Relaxed structures: P42/mnm TiO2(100) on I-43m Ca4Al6O13(100)

6 cells of TiO2(100) on 1 of Ca4Al6O13(100), with [010] along [001]; the film is strained by −1.0% and −4.3% in the plane and +3.3% along its normal. The learned potential PET-MAD placed the film on the substrate, for up to three pairs of terminations. DFT then relaxed up to 6 Å on each side of the interface, with the rest of the substrate held and the rest of the film rigid, and the same atoms of each slab alone.

The strained slab of P42/mnm TiO2(100) alone (96 O and 48 Ti atoms), relaxed in r2SCAN+rVV10:
144
Lattice="8.7841 0 0 0 8.7841 0 0 0 32" pbc="T T F"
O 1.11 1.863 6.804
O 5.502 1.863 6.804
O 1.11 4.791 6.804
O 5.502 4.791 6.804
O 1.11 7.719 6.804
O 5.502 7.719 6.804
Ti 1.665 0.399 7.763
Ti 6.056 0.399 7.763
Ti 1.665 3.327 7.763
Ti 6.056 3.327 7.763
Ti 1.665 6.255 7.763
Ti 6.056 6.255 7.763
O 2.859 1.864 8.519
O 7.251 1.864 8.519
O 2.859 4.792 8.519
O 7.251 4.792 8.519
O 2.859 7.72 8.519
O 7.251 7.72 8.519
O 0.578 0.4 9.244
O 4.97 0.4 9.244
O 0.578 3.328 9.244
O 4.97 3.328 9.244
O 0.578 6.256 9.244
O 4.97 6.256 9.244
Ti 3.911 1.863 10.059
Ti 8.303 1.865 10.059
Ti 3.911 4.792 10.059
Ti 8.303 4.793 10.059
Ti 3.912 7.72 10.059
Ti 8.303 7.721 10.059
O 3.039 0.4 10.925
O 7.431 0.4 10.925
O 3.039 3.328 10.925
O 7.431 3.328 10.925
O 3.039 6.256 10.925
O 7.431 6.256 10.925
O 0.843 1.864 11.581
O 5.235 1.864 11.581
O 0.843 4.792 11.581
O 5.235 4.792 11.581
O 0.843 7.72 11.581
O 5.235 7.72 11.581
Ti 1.74 0.397 12.448
Ti 6.132 0.397 12.448
Ti 1.74 3.325 12.448
Ti 6.132 3.325 12.448
Ti 1.74 6.253 12.448
Ti 6.132 6.253 12.448
O 2.646 1.864 13.336
O 7.038 1.864 13.336
O 2.646 4.792 13.336
O 7.038 4.792 13.336
O 2.646 7.72 13.336
O 7.038 7.72 13.336
O 0.448 0.404 13.931
O 4.84 0.404 13.931
O 0.448 3.333 13.931
O 4.84 3.333 13.931
O 0.448 6.261 13.931
O 4.84 6.261 13.931
Ti 3.936 1.863 14.817
Ti 8.328 1.863 14.817
Ti 3.936 4.791 14.817
Ti 8.328 4.791 14.817
Ti 3.936 7.719 14.817
Ti 8.328 7.719 14.817
O 3.032 0.396 15.706
O 7.424 0.396 15.706
O 3.032 3.325 15.706
O 7.424 3.325 15.706
O 3.032 6.253 15.706
O 7.424 6.253 15.706
O 0.838 1.857 16.3
O 5.23 1.857 16.3
O 0.838 4.785 16.3
O 5.23 4.785 16.3
O 0.838 7.713 16.3
O 5.23 7.713 16.3
Ti 1.74 0.397 17.187
Ti 6.132 0.397 17.187
Ti 1.74 3.325 17.187
Ti 6.132 3.325 17.187
Ti 1.74 6.253 17.187
Ti 6.132 6.253 17.187
O 2.646 1.864 18.075
O 7.038 1.864 18.075
O 2.646 4.792 18.075
O 7.038 4.792 18.075
O 2.646 7.72 18.075
O 7.038 7.72 18.075
O 0.448 0.404 18.67
O 4.84 0.404 18.67
O 0.448 3.333 18.67
O 4.84 3.333 18.67
O 0.448 6.261 18.67
O 4.84 6.261 18.67
Ti 3.936 1.863 19.556
Ti 8.328 1.863 19.556
Ti 3.936 4.791 19.556
Ti 8.328 4.791 19.556
Ti 3.936 7.719 19.556
Ti 8.328 7.719 19.556
O 3.054 0.402 20.434
O 7.446 0.402 20.434
O 3.054 3.33 20.434
O 7.446 3.33 20.434
O 3.054 6.258 20.434
O 7.446 6.258 20.434
O 0.853 1.865 21.074
O 5.245 1.865 21.074
O 0.853 4.793 21.074
O 5.245 4.793 21.074
O 0.853 7.721 21.074
O 5.245 7.721 21.074
Ti 1.71 0.401 21.941
Ti 6.102 0.401 21.941
Ti 1.71 3.329 21.941
Ti 6.102 3.329 21.941
Ti 1.71 6.257 21.941
Ti 6.102 6.257 21.941
O 2.764 1.864 22.771
O 7.156 1.864 22.771
O 2.764 4.792 22.771
O 7.156 4.792 22.771
O 2.764 7.72 22.771
O 7.156 7.72 22.771
O 0.663 0.405 23.481
O 5.055 0.405 23.481
O 0.663 3.333 23.481
O 5.055 3.333 23.481
O 0.663 6.261 23.481
O 5.055 6.261 23.481
Ti 3.86 1.86 24.235
Ti 8.252 1.86 24.235
Ti 3.86 4.788 24.235
Ti 8.252 4.788 24.235
Ti 3.86 7.716 24.235
Ti 8.252 7.716 24.235
O 3.305 0.401 25.195
O 7.697 0.401 25.195
O 3.305 3.329 25.195
O 7.697 3.329 25.195
O 3.305 6.257 25.195
O 7.697 6.257 25.195
